Relaxed structures: P-421m AgYTe2(101) on Pnma SnSe(100)

2 cells of AgYTe2(101) on 6 of SnSe(100), with [10-1] along [010]; the film is strained by −3.0% and −3.2% in the plane and +2.9% along its normal. The learned potential PET-MAD placed the film on the substrate, for up to three pairs of terminations. DFT then relaxed up to 6 Å on each side of the interface, with the rest of the substrate held and the rest of the film rigid, and the same atoms of each slab alone.

The interface (24 Ag, 48 Se, 48 Sn, 48 Te and 24 Y atoms), relaxed in r2SCAN+rVV10:
192
Lattice="8.2244 0 0 0 13.8242 0 0 0 60.48" pbc="T T F"
Sn 3.068 4.126 7.221
Sn 7.18 4.126 7.221
Sn 3.068 8.734 7.221
Sn 7.18 8.734 7.221
Sn 3.068 13.342 7.221
Sn 7.18 13.342 7.221
Se 1.012 2.27 7.526
Se 5.124 2.27 7.526
Se 1.012 6.878 7.526
Se 5.124 6.878 7.526
Se 1.012 11.486 7.526
Se 5.124 11.486 7.526
Se 3.067 4.575 9.924
Se 7.179 4.575 9.924
Se 3.067 9.184 9.924
Se 7.179 9.184 9.924
Se 3.067 13.792 9.924
Se 7.179 13.792 9.924
Sn 1.01 1.81 10.226
Sn 5.122 1.81 10.226
Sn 1.01 6.418 10.226
Sn 5.122 6.418 10.226
Sn 1.01 11.026 10.226
Sn 5.122 11.026 10.226
Sn 3.084 2.869 12.985
Sn 7.196 2.869 12.985
Sn 3.084 7.477 12.985
Sn 7.196 7.477 12.985
Sn 3.084 12.085 12.985
Sn 7.196 12.085 12.985
Se 1.028 0.089 13.321
Se 5.14 0.089 13.321
Se 1.028 4.697 13.321
Se 5.14 4.697 13.321
Se 1.028 9.305 13.321
Se 5.14 9.305 13.321
Se 3.084 2.393 15.71
Se 7.196 2.393 15.71
Se 3.084 7.001 15.71
Se 7.196 7.001 15.71
Se 3.084 11.609 15.71
Se 7.196 11.609 15.71
Sn 1.028 0.565 16.046
Sn 5.14 0.565 16.046
Sn 1.028 5.173 16.046
Sn 5.14 5.173 16.046
Sn 1.028 9.781 16.046
Sn 5.14 9.781 16.046
Sn 3.084 4.043 18.728
Sn 7.196 4.043 18.728
Sn 3.084 8.651 18.728
Sn 7.196 8.651 18.728
Sn 3.084 13.259 18.728
Sn 7.196 13.259 18.728
Se 1.028 2.216 19.064
Se 5.14 2.216 19.064
Se 1.028 6.824 19.064
Se 5.14 6.824 19.064
Se 1.028 11.432 19.064
Se 5.14 11.432 19.064
Se 3.084 4.519 21.453
Se 7.196 4.519 21.453
Se 3.084 9.128 21.453
Se 7.196 9.128 21.453
Se 3.084 13.736 21.453
Se 7.196 13.736 21.453
Sn 1.028 1.739 21.789
Sn 5.14 1.739 21.789
Sn 1.028 6.347 21.789
Sn 5.14 6.347 21.789
Sn 1.028 10.955 21.789
Sn 5.14 10.955 21.789
Sn 3.079 12.069 24.504
Sn 7.218 12.07 24.504
Sn 3.091 2.853 24.591
Sn 3.084 7.443 24.553
Sn 7.207 7.439 24.566
Se 1.033 0.107 24.689
Se 5.153 0.095 24.666
Sn 7.223 2.85 24.668
Se 1.035 4.709 24.832
Se 5.146 9.303 24.811
Se 5.158 4.699 24.947
Se 1.034 9.297 24.946
Se 3.104 2.372 27.292
Se 3.094 7.026 27.255
Se 7.192 7.018 27.279
Se 3.091 11.662 27.286
Se 7.202 11.677 27.284
Sn 1.07 0.45 27.437
Sn 5.15 0.482 27.37
Se 7.224 2.363 27.423
Sn 5.146 9.789 27.474
Sn 1.039 5.162 27.558
Sn 5.141 5.181 27.624
Sn 1.031 9.826 27.614
Te 4.912 0.772 30.588
Te 4.969 7.622 30.555
Te 1.076 6.592 30.706
Te 1.048 13.537 30.738
Ag 6.756 12.573 31.184
Ag 6.803 5.631 31.294
Y 7.493 1.822 31.746
Y 7.519 8.688 31.756
Y 3.529 5.589 32.203
Y 3.514 12.509 32.194
Te 1.655 3.338 32.949
Ag 4.081 8.776 32.938
Te 1.663 10.241 32.926
Ag 4.052 1.855 33.016
Te 5.942 10.885 33.195
Te 5.924 3.95 33.264
Te 7.53 0.534 34.527
Te 7.541 7.445 34.534
Ag 1.195 5.339 34.928
Te 3.668 6.766 34.935
Ag 1.167 12.238 34.91
Te 3.646 13.643 34.951
Y 1.725 8.872 35.644
Y 1.717 1.945 35.653
Y 6.129 5.356 36.103
Y 6.129 12.268 36.103
Ag 6.627 1.896 36.872
Ag 6.627 8.808 36.872
Te 4.165 3.305 36.977
Te 4.165 10.217 36.977
Te 0.299 3.974 37.277
Te 0.299 10.886 37.277
Te 1.789 0.52 38.516
Te 1.789 7.432 38.516
Te 6.152 6.757 38.812
Te 6.152 13.669 38.812
Ag 3.686 5.352 38.919
Ag 3.686 12.264 38.919
Y 4.189 1.906 39.687
Y 4.189 8.818 39.687
Y 0.349 5.356 40.098
Y 0.349 12.268 40.098
Ag 0.848 1.896 40.867
Ag 0.848 8.808 40.867
Te 6.61 3.305 40.972
Te 6.61 10.217 40.972
Te 2.744 3.974 41.272
Te 2.744 10.886 41.272
Te 4.234 0.52 42.511
Te 4.234 7.432 42.511
Te 0.373 6.757 42.807
Te 0.373 13.669 42.807
Ag 6.131 5.352 42.914
Ag 6.131 12.264 42.914
Y 6.634 1.906 43.681
Y 6.634 8.818 43.681
Y 2.794 5.356 44.093
Y 2.794 12.268 44.093
Ag 3.293 1.896 44.862
Ag 3.293 8.808 44.862
Te 0.83 3.305 44.966
Te 0.83 10.217 44.966
Te 5.188 3.974 45.266
Te 5.188 10.886 45.266
Te 6.679 0.52 46.506
Te 6.679 7.432 46.506
Te 2.818 6.757 46.802
Te 2.818 13.669 46.802
Ag 0.352 5.352 46.909
Ag 0.352 12.264 46.909
Y 0.855 1.906 47.676
Y 0.855 8.818 47.676
Y 5.239 5.356 48.088
Y 5.239 12.268 48.088
Ag 5.74 1.881 48.816
Ag 5.74 8.793 48.816
Te 3.285 3.314 48.891
Te 3.285 10.226 48.891
Te 7.642 3.967 49.223
Te 7.642 10.88 49.223
Te 1.054 0.491 50.515
Te 1.054 7.404 50.515
Te 5.282 6.81 50.798
Te 5.282 13.722 50.798
Ag 2.899 5.324 50.899
Ag 2.899 12.237 50.899
Y 3.454 2.182 51.646
Y 3.454 9.094 51.646
Y 7.637 5.239 51.953
Y 7.637 12.151 51.953
Ag 0.103 2.202 52.382
Ag 0.103 9.114 52.382
Te 5.898 3.172 53.158
Te 5.898 10.084 53.158
Te 1.914 4.168 53.269
Te 1.914 11.08 53.269

The strained slab of P-421m AgYTe2(101) alone (24 Ag, 48 Te and 24 Y atoms), relaxed in r2SCAN+rVV10:
96
Lattice="8.2244 0 0 0 13.8242 0 0 0 35.84" pbc="T T F"
Te 5 0.735 6.516
Te 5.001 7.646 6.516
Te 1.05 6.64 6.652
Te 1.049 13.552 6.652
Ag 6.825 5.689 7.402
Ag 6.823 12.602 7.402
Y 7.522 1.789 7.844
Y 7.522 8.701 7.844
Y 3.498 5.655 8.182
Y 3.498 12.567 8.182
Ag 4.063 1.855 8.906
Ag 4.064 8.768 8.904
Te 1.665 3.364 8.976
Te 1.666 10.276 8.977
Te 5.892 3.962 9.279
Te 5.893 10.874 9.278
Te 7.542 0.527 10.585
Te 7.542 7.439 10.585
Te 3.669 6.785 10.94
Te 3.668 13.696 10.94
Ag 1.205 5.346 10.976
Ag 1.204 12.258 10.975
Y 1.722 1.966 11.679
Y 1.722 8.879 11.679
Y 6.112 5.358 12.136
Y 6.112 12.27 12.136
Ag 6.611 1.898 12.905
Ag 6.611 8.81 12.905
Te 4.148 3.307 13.01
Te 4.148 10.219 13.01
Te 0.282 3.976 13.31
Te 0.282 10.888 13.31
Te 1.772 0.522 14.549
Te 1.772 7.434 14.549
Te 6.136 6.759 14.845
Te 6.136 13.671 14.845
Ag 3.67 5.354 14.952
Ag 3.67 12.266 14.952
Y 4.173 1.908 15.72
Y 4.173 8.82 15.72
Y 0.332 5.358 16.131
Y 0.332 12.27 16.131
Ag 0.831 1.898 16.9
Ag 0.831 8.81 16.9
Te 6.593 3.307 17.005
Te 6.593 10.219 17.005
Te 2.727 3.976 17.305
Te 2.727 10.888 17.305
Te 4.217 0.522 18.544
Te 4.217 7.434 18.544
Te 0.356 6.759 18.84
Te 0.356 13.671 18.84
Ag 6.114 5.354 18.947
Ag 6.114 12.266 18.947
Y 6.617 1.908 19.714
Y 6.617 8.82 19.714
Y 2.777 5.358 20.126
Y 2.777 12.27 20.126
Ag 3.276 1.898 20.895
Ag 3.276 8.81 20.895
Te 0.813 3.307 20.999
Te 0.813 10.219 20.999
Te 5.172 3.976 21.299
Te 5.172 10.888 21.299
Te 6.662 0.522 22.539
Te 6.662 7.434 22.539
Te 2.801 6.759 22.835
Te 2.801 13.671 22.835
Ag 0.335 5.354 22.942
Ag 0.335 12.266 22.942
Y 0.838 1.908 23.709
Y 0.838 8.82 23.709
Y 5.222 5.358 24.121
Y 5.222 12.27 24.121
Ag 5.723 1.883 24.849
Ag 5.723 8.795 24.849
Te 3.268 3.316 24.924
Te 3.268 10.228 24.924
Te 7.625 3.969 25.256
Te 7.625 10.882 25.256
Te 1.037 0.494 26.548
Te 1.037 7.406 26.548
Te 5.265 6.812 26.831
Te 5.265 13.724 26.831
Ag 2.882 5.327 26.932
Ag 2.882 12.239 26.932
Y 3.437 2.184 27.679
Y 3.437 9.096 27.679
Y 7.62 5.241 27.986
Y 7.62 12.153 27.986
Ag 0.087 2.204 28.415
Ag 0.087 9.116 28.415
Te 5.881 3.174 29.191
Te 5.881 10.086 29.191
Te 1.898 4.17 29.302
Te 1.898 11.082 29.302
